Relaxed structures: amorphous B44N41H8C7 at 2.928 g/cm³

A learned potential made each cell by melting and quenching, and DFT then relaxed it at 0 K.

A cell of the glass, at a fixed density (B47C7H9N44), relaxed in r2SCAN+rVV10:
107
Lattice="8.8386 0 0 0 8.8386 0 0 0 8.8386" pbc="T T T"
N 8.102 7.241 0.089
B 5.989 3.848 0.269
N 7.424 0.842 0.391
N 7.165 4.786 0.422
B 5.954 0.332 0.509
B 1.971 7.834 0.524
C 3.463 8.322 0.462
B 3.608 4.424 0.587
N 0.992 0.229 0.734
N 5.852 7.444 0.719
B 4.402 6.979 0.839
B 8.336 8.537 0.908
B 0.948 5.561 1.088
B 7.976 2.182 1.226
N 4.886 3.966 1.231
C 1.55 1.607 1.255
N 1.7 6.688 1.424
H 2.801 4.61 1.466
C 3.757 0.378 1.636
N 5.13 0.874 1.617
H 6.163 7.385 1.683
B 7.626 4.837 1.818
N 2.83 1.468 1.903
N 0.306 4.714 2.12
H 7.489 6.241 2.064
N 0.416 1.971 2.171
N 4.043 6.588 2.23
H 7.066 0.146 2.449
B 2.669 6.297 2.395
N 7.961 8.497 2.395
H 3.651 8.609 2.529
B 5.235 4.234 2.602
B 5.403 1.757 2.69
B 6.868 2.599 2.673
N 6.71 4.248 2.852
H 1.198 7.775 2.869
B 0.751 3.29 3.002
B 7.536 7.093 3.028
B 0.137 0.649 3.096
B 3.092 2.087 3.148
N 1.362 8.676 3.283
N 2.188 3.196 3.441
B 4.737 6.989 3.415
B 0.552 5.353 3.547
N 2.112 5.601 3.614
N 6.128 7.34 3.551
B 2.915 4.354 3.668
N 4.392 1.835 3.803
N 4.377 4.454 3.807
N 8.574 6.511 3.915
B 7.277 4.453 4.185
B 7.237 2.054 4.295
N 8.786 4.085 4.319
N 8.408 1.136 4.442
N 3.863 7.159 4.551
B 6.453 8.178 4.645
B 1.809 8.649 4.59
B 2.582 6.42 4.834
B 0.125 7.384 4.948
B 4.96 4.854 5.053
N 6.383 5.062 5.144
B 4.896 2.158 5.159
N 1.953 1.026 5.289
B 7.911 8.631 5.311
B 0.634 1.544 5.362
N 1.552 7.405 5.351
N 6.35 2.399 5.464
N 5.471 8.634 5.548
B 4.251 8.007 5.586
B 0.306 3.894 5.853
N 0.276 2.507 6.31
N 1.781 4.3 6.269
B 2.705 5.548 6.271
N 3.929 2.234 6.421
N 4.154 4.888 6.384
B 6.907 5.334 6.437
B 2.738 1.236 6.507
B 2.209 7.257 6.734
N 7.475 0.021 6.772
B 6.078 0.062 6.784
B 3.228 3.594 6.805
N 7.977 4.468 6.812
C 3.438 8.184 6.825
B 6.884 2.882 6.854
H 8.616 6.645 7.009
C 8.315 2.257 7.42
N 6.174 6.139 7.4
B 4.858 5.621 7.486
N 1.915 1.378 7.712
B 1.807 4.794 7.656
B 7.862 0.904 7.792
B 4.751 2.076 7.814
N 5.855 3.077 7.912
N 1.34 7.628 7.89
N 5.251 0.471 7.954
C 0.198 6.781 8.012
C 4.002 8.613 8.006
B 1.185 0.287 8.117
N 2.698 3.74 8.315
B 8.329 4.399 8.307
H 3.156 6.115 8.253
N 0.67 5.397 8.464
H 4.018 2.101 8.723
B 1.617 2.496 8.694
N 8.797 2.959 8.655
N 4.031 5.826 8.707
B 6.785 6.611 8.721

A cell of the glass, at a fixed density (B47C7H9N44), relaxed in r2SCAN+rVV10:
107
Lattice="8.8386 0 0 0 8.8386 0 0 0 8.8386" pbc="T T T"
B 4.007 0.412 0.122
N 4.626 5.459 0.14
N 5.77 2.897 0.199
B 5.397 6.863 0.154
B 3.012 2.889 0.351
N 7.202 0.473 0.501
B 3.013 5.618 0.524
B 7.346 5.839 0.711
B 7.132 3.428 0.828
B 5.313 4.309 0.84
B 1.706 7.948 0.768
N 4.809 8.125 0.824
N 3.849 1.751 1.019
N 8.816 5.568 0.979
C 5.313 1.813 1.163
N 2.627 4.226 1.191
B 5.935 0.283 1.316
N 6.611 4.783 1.389
B 7.901 1.171 1.504
N 2.582 6.774 1.461
N 1.29 0.035 1.892
N 7.57 2.641 2.043
B 3.933 7.481 1.957
H 1.094 2.843 2.136
H 8.564 2.945 2.085
N 4.759 3.856 2.255
B 0.039 5.704 2.328
C 8.813 0.417 2.431
B 4.786 2.371 2.439
B 1.692 3.88 2.353
B 3.446 4.337 2.512
C 2.279 0.508 2.594
B 5.785 4.942 2.701
N 3.397 8.673 2.824
C 4.753 6.343 2.89
N 6.294 8.59 2.948
B 2.16 6.286 2.973
B 7.753 8.117 3.027
N 1.103 5.032 3.069
N 7.984 6.577 3.08
N 3.511 5.57 3.427
B 2.015 1.748 3.473
B 7.187 3.077 3.505
C 2.745 3.093 3.563
B 5.515 7.437 3.747
N 4.862 1.657 3.757
N 1.513 7.216 3.931
B 4.001 0.375 4.018
B 6.147 0.887 4.011
B 8.717 0.877 4.046
N 6.59 4.413 3.954
N 7.332 1.892 4.301
B 7.281 5.801 4.304
B 0.115 7.094 4.287
H 4.61 8.158 4.386
N 8.185 8.365 4.532
N 1.167 1.442 4.579
B 0.87 4.813 4.639
N 3.402 3.415 4.659
H 0.55 3.658 4.799
B 3.464 4.913 4.958
N 6.264 6.887 5.02
H 3.387 7.136 4.977
B 4.284 2.278 5.098
N 8.542 5.764 5.117
B 2.242 6.976 5.131
N 6.048 0.447 5.54
N 3.481 0.918 5.471
N 2.11 5.25 5.457
B 7.118 8.164 5.618
B 1.923 1.039 5.689
B 6.672 1.824 5.756
B 5.885 4.199 5.819
N 5.436 2.761 6.032
B 5.127 6.597 5.995
N 4.67 5.175 6.061
B 4.721 0.205 6.393
B 8.244 5.238 6.448
N 1.79 7.307 6.508
N 7.083 4.422 6.621
N 4.444 7.609 6.739
N 7.691 2.019 6.789
N 1.138 0.784 6.901
B 8.467 0.867 6.902
B 1.725 5.761 6.862
C 7.967 8.28 6.914
H 3.029 3.206 7.079
B 0.643 7.975 7.145
B 7.685 3.293 7.334
N 0.483 5.189 7.362
B 3.062 7.42 7.409
B 4.996 2.536 7.605
B 4.037 4.971 7.603
N 4.848 0.997 7.712
N 3.729 3.422 7.793
N 2.833 5.852 7.853
H 5.824 0.767 8.002
B 1.907 0.947 8.099
H 1.033 2.723 8.421
B 7.715 8.122 8.53
N 2.741 8.625 8.498
N 8.199 3.544 8.661
B 0.096 4.738 8.665
C 6.826 6.874 8.742
N 0.538 7.748 8.668
N 1.806 2.16 8.763
H 0.346 6.758 8.791

A cell of the glass, at a fixed density (B46C7H8N42), relaxed in r2SCAN+rVV10:
103
Lattice="8.7412 0 0 0 8.7412 0 0 0 8.7412" pbc="T T T"
N 0.766 5.551 0.062
C 3.711 6.075 0.051
B 1.12 4.064 0.223
N 7.919 8.045 0.335
H 7.724 7.05 0.432
H 7.79 4.223 0.534
B 2.006 0.979 0.638
C 1.929 7.986 0.911
N 0.518 1.288 0.957
B 5.989 5.624 0.983
B 1.259 6.457 0.993
B 6.982 0.036 1.348
B 6.676 1.727 1.288
B 0.312 8.543 1.293
B 2.667 3.296 1.416
N 6.015 4.295 1.473
N 5.215 2.164 1.624
B 3.853 5.724 1.632
B 4.146 1.265 1.749
C 4.984 3.507 1.67
N 1.19 3.598 1.688
N 2.782 1.781 1.76
B 7.408 4.06 1.754
N 3.82 4.133 1.878
B 5.504 7.941 1.918
N 4.256 8.613 1.93
N 5.345 6.461 1.954
B 0.314 2.321 2.068
B 3.003 7.845 2.071
N 7.551 2.658 2.205
N 1.467 6.04 2.401
B 0.943 4.653 2.715
N 8.154 5.063 2.686
C 2.868 6.446 2.71
C 8.439 8.11 2.708
B 0.1 6.581 3.075
B 6.876 8.345 3.057
B 2.275 1.505 3.272
H 2.441 0.279 3.439
N 0.767 1.815 3.409
B 5.754 6.772 3.386
B 6.952 2.505 3.661
B 8.664 0.555 3.809
N 7.097 0.932 3.905
N 3.136 2.381 4.135
N 1.435 4.2 4.131
B 7.656 5.046 4.134
N 5.57 3.021 4.155
B 3.399 6.15 4.16
B 2.84 3.733 4.269
N 6.228 5.532 4.305
N 4.59 7.122 4.31
B 4.496 2.042 4.414
B 5.246 4.385 4.35
B 0.554 2.934 4.478
N 7.809 3.454 4.61
N 8.701 6.241 4.586
N 3.856 4.703 4.668
N 4.833 0.753 4.827
B 3.982 8.368 4.844
B 6.289 0.596 5.147
N 0.362 0.07 5.164
B 1.171 5.422 5.169
N 2.442 6.323 5.344
B 5.623 6.676 5.393
B 8.451 7.452 5.557
N 6.689 7.837 5.648
N 0.884 2.316 5.816
B 2.768 7.697 5.829
B 7.03 3.156 5.892
C 0.553 1.032 6.091
N 6.628 1.708 6.221
B 3.519 5.439 6.182
N 0.782 4.774 6.431
H 7.031 5.916 6.438
N 4.823 6.13 6.49
H 7.46 1.298 6.632
B 0.739 3.428 6.746
H 6.687 7.885 6.662
N 0.114 7.125 6.936
N 6.908 4.007 7.046
N 2.838 7.925 7.194
H 4.991 3.698 7.284
C 7.249 5.372 7.33
N 0.149 0.756 7.352
B 0.111 5.72 7.427
B 5.723 1.72 7.53
N 4.642 2.771 7.475
B 3.595 0.357 7.631
H 5.477 8.29 7.619
N 5.004 0.426 7.743
B 8.549 8.183 7.747
B 3.137 4.976 7.833
B 5.001 6.157 7.872
B 3.321 2.625 7.951
N 2.74 1.364 8.14
N 0.274 3.151 8.096
B 7.498 3.372 8.22
B 8.606 1.74 8.427
N 6.35 5.978 8.38
B 2.753 7.253 8.435
N 2.607 3.772 8.504
N 6.985 2.055 8.582

A cell of the glass, at a fixed density (B46C7H9N43), relaxed in r2SCAN+rVV10:
105
Lattice="8.7782 0 0 0 8.7782 0 0 0 8.7782" pbc="T T T"
N 4.112 0.848 0.116
N 6.609 0.862 0.067
B 0.438 1.486 0.186
B 2.035 7.803 0.247
C 8.084 0.422 0.331
N 6.824 5.566 0.408
C 5.161 7.481 0.46
N 1.7 0.491 0.718
B 8.14 5.063 0.66
B 2.947 1.419 0.82
B 1.65 3.478 0.797
C 4.359 5.205 0.777
B 5.377 0.311 0.875
C 4.179 6.611 0.91
N 0.456 2.699 1.038
N 6.053 3.232 1.026
B 5.792 4.769 1.121
N 2.885 7.02 1.179
B 8.679 6.933 1.361
H 3.874 3.402 1.531
C 8.29 8.37 1.629
N 2.101 4.403 1.782
C 3.565 4.39 1.784
N 8.649 5.581 1.916
H 5.386 0.537 2.034
B 1.094 0.065 2.11
N 3.173 1.759 2.275
B 8.721 2.33 2.279
B 6.51 3.412 2.314
H 7.517 8.669 2.314
H 4.106 2.055 2.512
B 1.069 5.066 2.585
B 2.849 7.022 2.576
N 5.892 4.718 2.695
N 0.842 1.308 2.939
N 7.583 2.703 2.963
B 4.311 4.852 3.091
N 2.036 8.051 3.106
B 2.149 1.993 3.174
N 3.924 6.291 3.251
B 4.898 7.23 3.627
B 6.52 5.542 3.718
N 6.318 7.011 3.716
N 1.006 5.229 3.989
B 7.11 8.164 3.982
B 2.902 8.768 3.997
N 6.515 0.734 4.09
B 0.261 0.761 4.14
N 4.306 8.423 4.068
B 5.126 0.739 4.327
B 7.224 2.105 4.262
N 4.176 4.142 4.427
H 1.906 5.414 4.432
N 8.531 8.238 4.357
N 2.097 2.688 4.482
B 5.022 3.067 4.755
N 4.399 1.801 4.883
B 6.931 4.694 5.025
B 8.619 5.133 5.022
B 2.969 1.366 5.1
N 8.687 1.795 5.05
B 0.779 2.92 5.082
N 6.454 3.126 5.102
B 3.076 3.584 5.058
H 3.877 6.389 5.111
B 0.141 7.654 5.571
H 6.894 0.688 5.654
N 8.503 6.371 5.873
N 0.48 3.972 6.016
N 4.08 6.288 6.092
H 4.864 8.24 6.176
N 6.415 5.387 6.334
B 8.648 1.223 6.506
N 2.83 3.555 6.512
B 1.745 4.519 6.471
N 7.124 1.086 6.57
B 6.392 2.543 6.556
B 7.298 6.415 6.597
N 2.817 1.167 6.677
N 0.607 8.6 6.687
B 5.06 5.573 6.781
N 1.826 5.769 6.969
B 2.099 8.699 6.965
N 5.036 8.771 7.031
B 3.167 6.232 7.238
B 2.102 2.352 7.342
B 4.29 1.268 7.411
N 5.052 2.547 7.425
B 8.653 3.518 7.424
B 6.459 0.142 7.485
N 0.593 2.12 7.501
N 7.188 3.254 7.583
H 6.776 4.202 7.601
N 7.162 7.522 7.615
B 3.837 3.635 7.713
N 2.866 7.742 7.739
C 4.143 5.141 8.042
B 0.859 5.84 7.976
B 8.534 8.072 8.034
B 4.213 8.268 8.204
N 0.217 4.647 8.361
B 6.291 2.445 8.632
N 2.669 2.809 8.67
B 6.42 6.808 8.732
N 0.648 7.069 8.774
